Relaxed structures: amorphous Sb23Ge16Se61

A learned potential made each cell by melting and quenching, and DFT then relaxed it at 0 K.

A cell of the glass, with its volume free (Ge16Sb22Se60), relaxed in r2SCAN+rVV10:
98
Lattice="14.4278 0 0 0 14.4278 0 0 0 14.4278" pbc="T T T"
Sb 9.966 13.487 0.283
Se 11.334 1.285 0.516
Se 0.424 11.015 0.51
Se 4.058 0.221 0.638
Se 13.642 4.689 0.736
Se 2.192 7.461 0.714
Se 10.161 9.987 0.922
Se 3.893 10.738 1.039
Sb 5.29 3.414 1.275
Sb 1.857 1.494 1.363
Ge 6.11 11.191 1.43
Se 6.36 5.761 1.727
Se 12.967 8.03 1.951
Se 2.757 3.833 2.165
Sb 0.495 6.181 2.396
Se 6.772 9.106 2.469
Ge 14.173 10.053 2.562
Se 6.886 13.118 2.605
Ge 9.091 9.373 2.935
Se 12.48 11.682 3.044
Ge 2.719 11.666 3.11
Se 10.239 3.663 3.216
Sb 8.255 1.963 3.529
Se 9.621 7.135 3.588
Se 9.925 14.417 3.939
Se 1.474 9.621 4.042
Sb 12.076 1.455 4.142
Ge 11.913 7.324 4.073
Se 4.227 0.784 4.214
Se 12.848 5.295 4.574
Ge 5.528 13.237 4.602
Se 9.199 10.889 4.72
Se 0.815 13.26 4.726
Se 4.341 11.279 5.032
Ge 11.532 10.833 5.054
Se 0.94 2.536 5.302
Sb 4.283 7.361 5.261
Se 6.829 7.591 5.619
Sb 10.064 4.31 5.763
Se 12.475 8.808 5.816
Se 7.79 2.917 5.89
Ge 13.275 14.08 5.893
Sb 2.336 0.477 6.109
Se 4.309 4.895 6.234
Se 7.043 13.596 6.45
Se 11.584 2.338 6.538
Se 11.953 12.244 6.888
Se 3.536 8.584 7.414
Se 0.759 5.785 7.45
Sb 6.87 5.918 7.613
Sb 0.075 3.2 7.683
Sb 0.519 11.752 7.759
Sb 6.356 11.543 7.928
Ge 2.865 4.988 8.144
Se 14.281 14.325 8.125
Se 8.832 10.797 8.345
Se 2.511 2.748 8.73
Se 8.934 6.988 8.852
Ge 5.077 7.474 8.883
Se 2.891 11.865 9.046
Sb 5.357 0.778 9.171
Se 10.769 3.883 9.246
Se 9.915 0.098 9.253
Se 12.238 7.095 9.528
Ge 8.228 9.005 9.794
Se 13.897 10.798 9.998
Se 6.844 2.671 10.144
Se 3.744 5.952 10.135
Se 6.342 12.963 10.2
Se 5.922 9.167 10.373
Sb 0.187 7.35 10.457
Ge 1.609 11.214 10.914
Sb 10.265 2.022 10.997
Sb 9.194 12.783 10.991
Se 0.234 4.777 11.118
Ge 11.803 5.211 11.073
Se 3.633 0.95 11.175
Se 12.846 1.615 11.203
Se 9.636 9.168 11.772
Ge 9.594 6.475 11.902
Se 2.698 9.453 12.089
Se 7.18 6.033 12.155
Se 1.298 13.002 12.437
Sb 5.971 2.022 12.552
Se 13.511 8.222 12.71
Se 8.382 0.009 12.824
Se 11.506 12.477 12.826
Sb 3.855 13.304 12.83
Se 4.55 4.053 13.284
Sb 13.106 0.248 13.355
Se 1.15 2.049 13.353
Sb 1.281 4.678 13.542
Se 7.077 11.317 13.698
Ge 1.029 8.99 13.764
Sb 8.122 8.901 14.03
Se 8.022 2.908 14.267
Ge 7.812 5.26 14.309
Se 9.916 6.322 14.413

A cell of the glass, with its volume free (Ge16Sb24Se62), relaxed in r2SCAN+rVV10:
102
Lattice="14.6225 0 0 0 14.6225 0 0 0 14.6225" pbc="T T T"
Sb 6.815 1.764 0.021
Se 5.122 11.061 0.149
Ge 11.72 7.282 0.44
Sb 2.606 10.413 0.439
Se 6.587 4.69 0.75
Se 9.395 11 0.965
Sb 4.104 3.822 1.057
Ge 5.792 9.016 1.138
Se 0.562 1.235 1.193
Se 4.502 1.283 1.219
Se 13.423 5.92 1.333
Se 10.171 0.312 1.434
Se 3.886 7.67 1.536
Se 10.07 3.73 1.583
Sb 0.117 13.327 1.694
Sb 11.211 12.586 2.001
Se 10.375 7.609 2.358
Sb 13.609 2.493 2.855
Se 6.709 13.183 2.877
Se 2.493 11.008 2.966
Ge 8.096 11.227 2.971
Sb 11.29 5.36 3.249
Se 7.609 2.343 3.289
Se 6.738 9.306 3.295
Se 4.419 4.445 3.553
Se 0.902 7.608 3.682
Sb 8.615 0.001 3.829
Sb 3.259 8.769 4.034
Se 12.593 0.516 4.204
Se 1.105 3.048 4.243
Ge 5.592 2.624 4.485
Se 13.101 10.642 4.555
Se 4.102 0.806 4.736
Se 9.415 11.536 4.888
Se 9.246 5.478 4.963
Se 1.213 13.442 5.072
Ge 14.554 9.017 5.426
Sb 0.463 5.194 5.627
Sb 11.055 9.284 5.585
Se 2.952 5.766 6.189
Se 4.608 11.983 6.233
Sb 14.208 0.411 6.289
Se 7.748 8.321 6.442
Se 6.225 3.66 6.542
Se 1.916 9.757 6.547
Ge 5.071 14.248 6.539
Sb 10.977 4.808 6.669
Se 7.483 14.482 6.675
Se 13.215 7.711 6.823
Se 10.205 2.235 6.967
Ge 2.203 12.265 7.012
Se 12.642 13.148 7.261
Ge 7.827 2.161 7.352
Ge 8.268 10.348 7.907
Se 10.832 10.364 7.912
Se 0.534 3.785 8.133
Ge 2.472 5.12 8.39
Sb 7.68 6.855 8.477
Se 4.505 0.485 8.683
Se 10.181 5.96 8.802
Sb 1.864 0.499 9.076
Sb 13.492 10.233 9.545
Ge 12.133 13.821 9.485
Se 7.686 2.798 9.615
Se 4.234 4.097 9.562
Se 1.793 7.035 9.637
Ge 4.305 12.069 9.756
Se 6.947 12.262 9.848
Se 9.874 14.519 9.902
Sb 10.246 2.447 9.983
Se 1.297 12.7 9.989
Se 8.363 8.861 10.076
Se 13.511 0.928 10.325
Sb 4.88 6.45 10.513
Sb 14.552 5.456 10.6
Se 12.268 8.183 10.658
Se 12.041 11.938 10.909
Se 4.305 9.81 10.973
Sb 6.409 0.124 11.329
Se 7.204 5.593 11.49
Sb 6.688 10.388 11.637
Se 0.613 10.081 11.68
Se 1.489 3.73 11.798
Sb 2.569 0.993 11.888
Se 4.228 13.435 12.027
Sb 0.217 13.873 12.088
Se 5.605 2.437 12.484
Ge 13.628 8.627 12.529
Se 9.39 2.566 12.803
Se 0.506 6.754 12.95
Se 3.995 6.522 12.991
Se 12.899 3.138 13.114
Se 10.604 6.238 13.212
Ge 10.017 0.042 13.44
Ge 6.256 6.191 13.552
Se 7.587 13.905 13.589
Ge 10.911 4.019 14.023
Sb 0.276 4.351 14.181
Se 7.446 8.099 14.316
Se 12.498 9.417 14.439
Se 12.821 12.801 14.587
Se 2.046 12.988 14.601

A cell of the glass, with its volume free (Ge16Sb22Se60), relaxed in r2SCAN+rVV10:
98
Lattice="14.6132 0 0 0 14.6132 0 0 0 14.6132" pbc="T T T"
Sb 14.498 7.252 0.007
Sb 6.466 8.747 0.021
Sb 6.242 13.108 0.44
Se 8.591 7.287 0.507
Ge 12.434 10.107 0.698
Se 4.134 11.578 0.936
Sb 1.821 0.662 0.975
Sb 4.008 3.914 0.963
Ge 8.172 3.325 1.08
Se 13.511 12.229 1.094
Se 4.887 6.944 1.169
Se 10.159 10.286 1.189
Ge 13.762 3.392 1.27
Sb 2.731 8.33 1.387
Sb 9.929 12.845 1.372
Se 11.763 1.895 1.631
Se 1.407 6.128 1.92
Se 13.178 8.256 1.979
Se 7.862 1.23 2.175
Se 7.622 12.235 2.499
Se 1.819 2.552 2.713
Se 9.241 4.595 2.817
Ge 8.331 6.844 2.823
Ge 13.18 12.617 3.444
Sb 4.415 11.235 3.504
Ge 4.013 1.424 3.611
Ge 12.463 1.668 3.846
Se 5.281 3.564 3.836
Se 2.925 9.115 3.841
Se 10.867 12.976 3.812
Se 14.284 0.049 3.952
Se 6.322 7.254 3.964
Se 2.589 13.049 3.997
Se 9.845 7.959 4.317
Sb 7.475 2.384 4.504
Se 13.24 3.766 4.735
Se 14.069 10.808 4.69
Se 2.471 5.27 5.139
Se 6.323 0.127 5.372
Se 10.793 1.194 5.472
Ge 1.31 11.947 5.669
Se 2.776 1.475 5.928
Sb 8.786 11.423 5.853
Sb 7.958 7.447 6.054
Ge 11.647 3.218 6.422
Ge 1.873 7.402 6.388
Ge 3.048 3.748 6.777
Se 9.522 4.302 6.867
Se 11.119 10.847 6.899
Ge 4.928 1.122 6.998
Se 7.14 9.75 7.008
Se 2.595 10.467 6.96
Se 14.097 6.993 7.282
Se 0.597 13.495 7.316
Se 5.291 3.374 7.676
Se 8.524 13.266 7.715
Se 10.417 7.846 8.17
Se 3.534 7.157 8.271
Se 12.842 2.961 8.394
Se 1.528 3.758 8.604
Ge 10.448 12.259 8.672
Se 4.846 14.18 8.748
Ge 9.61 5.693 8.815
Se 11.978 14.1 8.783
Sb 1.825 12.043 9.017
Se 7.302 6.094 9.346
Sb 13.494 7.777 9.553
Sb 10.676 2.268 9.672
Ge 2.47 5.661 9.684
Se 14.218 10.583 9.714
Sb 8.651 8.965 9.857
Se 10.602 4.738 10.717
Se 10.185 11.002 10.656
Sb 4.443 1.202 10.779
Se 6.707 2.496 10.829
Ge 13.002 14.351 10.948
Se 0.833 6.802 11.039
Se 0.72 14.068 10.965
Sb 7.323 12.563 11.15
Se 3.96 4.725 11.289
Se 9.135 14.366 11.648
Se 12.2 1.828 11.732
Sb 7.819 6.068 11.957
Se 9.732 7.858 11.966
Se 5.076 13.652 12.138
Se 5.983 7.968 12.208
Sb 14.458 11.428 12.224
Sb 0.486 3.995 12.47
Se 12.276 12.762 12.511
Sb 7.544 1.336 13.002
Se 12.799 9.394 13.068
Sb 2.754 5.521 13.484
Se 7.658 11.502 13.522
Se 9.554 2.828 13.798
Se 13.091 5.079 13.857
Se 14.585 1.816 14.05
Se 6.367 4.117 14.372
Se 4.002 1.489 14.479

A cell of the glass, with its volume free (Ge16Sb24Se62), relaxed in r2SCAN+rVV10:
102
Lattice="14.5778 0 0 0 14.5778 0 0 0 14.5778" pbc="T T T"
Se 9.607 5.358 0.337
Se 14.26 2.718 0.475
Se 5.253 8.904 0.62
Ge 10.405 9.703 0.821
Se 14.284 10.521 0.913
Se 1.445 14.005 1
Se 4.468 4.93 1.225
Sb 11.039 2.566 1.773
Ge 14.286 0.819 1.91
Se 7.415 2.81 2.147
Ge 2.935 6.776 2.157
Se 8.889 8.42 2.197
Ge 0.862 12.083 2.233
Se 11.975 0.187 2.253
Se 11.482 11.22 2.268
Ge 10.287 6.47 2.358
Sb 5.861 12.444 2.461
Se 8.153 13.722 2.5
Sb 2.887 3.135 2.554
Sb 0.912 8.831 2.597
Se 12.562 6.899 2.656
Se 2.677 10.752 2.964
Se 4.372 14.407 3.113
Se 1.431 5.128 3.262
Ge 7.575 1.098 3.829
Sb 6.949 4.748 3.792
Sb 9.425 11.112 3.913
Se 0.414 1.807 4.025
Se 9.568 5.302 4.233
Se 14.111 12.601 4.151
Se 6.053 10.923 4.636
Se 4.359 3.209 4.687
Se 9.838 1.26 4.761
Se 14.515 8.853 4.987
Sb 1.389 14.155 5.04
Ge 5.352 0.964 5.112
Ge 12.533 7.368 5.105
Se 10.299 8.99 5.316
Se 13.024 4.428 5.446
Se 10.496 12.578 5.874
Se 5.551 7.161 5.962
Se 7.165 3.731 6.199
Ge 9.265 2.723 6.497
Ge 6.048 12.123 6.641
Se 2.683 10.028 6.722
Sb 3.108 7.48 6.895
Ge 11.178 4.173 6.965
Ge 10.925 10.551 6.995
Sb 12.613 0.55 7.202
Se 3.915 13.099 7.239
Se 7.602 13.803 7.208
Se 1.766 3.388 7.317
Ge 14.269 4.37 7.501
Se 0.424 14.309 7.482
Se 13.18 10.469 7.82
Se 10.23 5.99 8.166
Se 14.311 6.635 8.196
Sb 6.675 7.424 8.307
Se 6.335 10.514 8.342
Sb 5.537 0.388 8.368
Se 9.114 1.968 8.746
Se 12.595 3.002 8.683
Se 9.486 10.047 8.833
Sb 3.782 10.674 8.981
Se 4.227 7.777 9.312
Se 11.657 13.936 9.292
Se 6.596 4.998 9.458
Sb 2.83 4.471 9.582
Ge 13.001 11.997 9.689
Sb 9.05 4.413 9.979
Sb 11.375 8.767 10.077
Se 3.2 2.051 10.433
Se 0.658 12.421 10.357
Se 1.409 8.639 10.617
Se 5.295 13.61 10.567
Sb 14.048 6.769 10.841
Se 0.787 4.536 11.215
Se 6.97 2.165 11.49
Se 11.889 10.92 11.508
Sb 7.428 12.349 11.452
Se 9.495 7.545 11.552
Se 6.242 9.323 11.607
Se 9.19 14.331 11.903
Ge 4.78 2.759 12.092
Se 4.527 5.168 12.15
Sb 0.614 10.547 12.228
Se 12.344 4.972 12.425
Sb 13.412 1.672 12.809
Sb 3.904 8.724 12.959
Se 3.019 11.161 13.017
Se 13.011 13.741 13.223
Ge 10.902 6.562 13.274
Se 6.146 12.934 13.643
Sb 7.101 0.812 13.753
Se 10.773 2.046 13.8
Sb 7.42 8.557 13.792
Sb 2.61 4.713 13.88
Se 4.435 1.631 14.094
Se 12.062 8.446 14.183
Se 8.715 10.866 14.222
Sb 10.614 14.031 14.233
Se 1.717 7.077 14.446

A cell of the glass, with its volume free (Ge16Sb22Se60), relaxed in r2SCAN+rVV10:
98
Lattice="14.4653 0 0 0 14.4653 0 0 0 14.4653" pbc="T T T"
Se 12.502 3.85 0.028
Se 13.567 7.025 0.04
Se 6.826 0.967 0.181
Se 7.848 8.354 0.187
Se 9.957 1.034 0.626
Sb 4.35 1.371 0.792
Ge 3.835 4.808 0.864
Ge 13.31 9.153 0.966
Se 1.511 4.258 1.063
Se 4.199 7.099 1.148
Sb 8.165 2.803 1.428
Sb 12.268 1.721 1.506
Se 0.735 12.804 1.489
Se 11.273 10.047 1.566
Ge 3.138 12.843 1.665
Sb 12.56 5.539 1.95
Se 10.042 6.278 2.045
Se 4.024 10.742 2.334
Se 5.095 3.55 2.41
Sb 6.446 6.638 2.474
Se 0.62 9.141 2.554
Se 3.846 0.15 3.098
Sb 6.763 13.16 3.058
Se 9.02 11.862 3.224
Ge 0.437 11.381 3.357
Se 11.406 2.954 3.642
Se 6.971 8.961 3.628
Sb 10.265 14.065 3.786
Se 0.146 0.788 4.038
Se 7.955 0.84 4.052
Se 12.63 11.585 4.21
Sb 13.837 3.169 4.733
Sb 12.228 8.843 4.695
Ge 3.966 11.156 4.659
Se 5.323 6.003 4.777
Se 1.76 12.041 5.218
Se 5.856 12.289 5.421
Ge 5.772 8.18 5.518
Se 12.181 5.89 5.827
Se 3.666 9.186 5.903
Sb 5.237 3.204 6.058
Se 10.184 9.611 6.111
Se 1.728 5.815 6.317
Se 3.083 1.767 6.439
Se 14.18 9.068 6.434
Se 10.471 13.963 6.429
Sb 9.2 7.264 6.535
Sb 0.277 0.148 6.574
Sb 12.586 12.555 6.821
Ge 14.096 6.771 6.922
Se 13.498 2.384 7.185
Se 9.046 3.611 7.208
Se 6.515 1.182 7.351
Se 6.953 8.094 7.601
Ge 4.348 0.649 8.184
Se 4.778 4.658 8.22
Sb 2.234 4.167 8.324
Se 8.259 11.784 8.343
Se 3.784 12.823 8.319
Sb 11.158 4.51 8.404
Se 10.399 7.054 8.907
Se 13.861 6.609 9.297
Se 3.076 8.46 9.33
Ge 7.21 13.807 9.264
Sb 7.979 2.785 9.519
Sb 6.406 10.586 9.598
Se 0.627 0.201 9.795
Ge 1.803 6.439 9.797
Se 0.641 11.211 9.856
Se 9.123 0.566 10.113
Sb 13.001 12.758 10.051
Se 11.623 10.227 10.361
Se 4.177 1.36 10.454
Se 10.078 3.909 10.813
Ge 8.921 6.165 10.877
Sb 3.563 13.315 10.937
Sb 13.914 9.219 10.984
Se 8.219 9.503 11.165
Se 6.18 12.649 11.339
Se 0.478 3.899 11.517
Ge 3.784 7.944 11.542
Ge 14.382 1.585 11.556
Se 5.737 6.58 11.569
Se 12.075 1.416 11.98
Se 1.815 6.815 12.221
Se 10.71 6.852 12.521
Ge 6.637 8.511 12.608
Se 4.597 9.78 12.809
Se 10.201 12.698 12.906
Sb 12.629 13.497 12.901
Se 4.122 3.88 13.094
Sb 10.878 10.186 13.124
Se 1.29 0.978 13.44
Ge 1.831 3.296 13.384
Se 13.593 10.531 13.42
Se 7.863 4.494 13.76
Se 4.237 13.222 14.119
Ge 9.224 6.348 14.287

A cell of the glass, with its volume free (Ge16Sb24Se62), relaxed in r2SCAN+rVV10:
102
Lattice="14.6507 0 0 0 14.6507 0 0 0 14.6507" pbc="T T T"
Sb 0.301 11.552 0.003
Ge 12.527 13.948 0.119
Sb 3.597 10.066 0.621
Se 1.651 3.552 0.652
Se 12.493 3.727 0.955
Se 5.57 12.753 1.215
Se 14.223 0.474 1.284
Sb 8.303 8.631 1.406
Sb 12.541 8.75 1.409
Sb 8.085 0.608 1.597
Se 11.695 12.254 1.607
Se 6.55 6.718 1.672
Se 8.836 3.089 1.939
Se 2.686 0.339 2.653
Sb 3.288 5.175 2.821
Se 13.966 7.011 2.763
Se 7.462 10.468 3.043
Ge 4.785 14.032 3.086
Se 1.559 10.221 3.229
Sb 0.662 4.049 3.444
Se 9.747 7.61 3.391
Se 10.721 0.513 3.467
Se 6.405 0.978 3.606
Sb 13.315 12.489 3.708
Ge 9.827 2.638 4.046
Ge 4.854 8.818 4.507
Sb 2.217 1.924 4.692
Se 4.284 3.568 4.688
Se 11.451 4.196 4.737
Se 3.038 6.996 4.67
Sb 0.058 8.579 4.701
Ge 8.355 9.015 4.692
Se 12.598 10.192 4.681
Se 4.683 12.44 4.877
Ge 2.655 11.187 5.104
Sb 11.446 13.811 5.568
Se 8.227 2.854 5.793
Se 6.689 7.828 5.869
Se 13.304 0.949 6.09
Se 0.741 4.566 6.064
Se 9.602 10.419 6.166
Se 0.968 12.462 6.246
Sb 9.608 5.005 6.428
Ge 3.08 5.188 6.506
Se 3.629 9.683 6.59
Se 7.516 13.464 6.587
Se 12.565 6.929 6.728
Sb 3.055 14.457 7.066
Se 5.022 1.632 7.264
Sb 7.484 11.069 7.596
Sb 14.628 10.635 7.89
Se 1.45 7.43 8.11
Ge 13.786 0.076 8.234
Sb 11.602 8.891 8.284
Sb 10.16 1.586 8.559
Ge 13.998 6.405 8.587
Se 12.941 12.512 8.605
Se 10.222 4.158 8.802
Se 9.331 7.81 8.807
Se 4.353 12.857 8.827
Sb 6.404 14.538 8.762
Se 1.313 0.773 8.895
Se 14.248 4.098 9.143
Sb 3.67 3.472 9.208
Se 5.916 4.822 9.223
Se 8.787 12.24 9.53
Se 12.389 1.128 9.863
Se 1.458 10.912 9.956
Se 4.482 8.534 10.146
Se 13.021 7.768 10.258
Sb 1.903 8.358 10.533
Ge 4.872 6.274 10.807
Se 8.922 1.364 10.876
Se 4.665 1.663 10.92
Se 2.81 5.19 11.231
Sb 3.279 14.071 11.311
Ge 13.613 4.054 11.444
Sb 9.923 7.685 11.369
Ge 8.966 10.925 11.527
Se 11.158 9.994 11.599
Se 7.667 8.984 11.773
Sb 10.405 14.084 11.858
Se 11.297 4.319 11.975
Se 5.572 13.076 12.072
Se 14.334 1.942 12.299
Se 6.33 6 12.684
Se 14.464 5.783 12.858
Se 13.526 12.853 12.887
Se 2.435 11.206 13.203
Sb 3.309 2.974 13.318
Se 8.766 12.524 13.252
Se 3.013 0.384 13.934
Ge 12.352 5.31 13.868
Se 10.876 0.81 14.016
Se 5.894 9.76 14.083
Ge 5.303 14.335 14.069
Se 6.702 1.564 14.23
Se 14.301 9.105 14.17
Ge 5.406 7.422 14.353
Ge 14.297 2.492 14.635
Se 11.039 7.111 14.636
Se 3.062 7.534 14.612
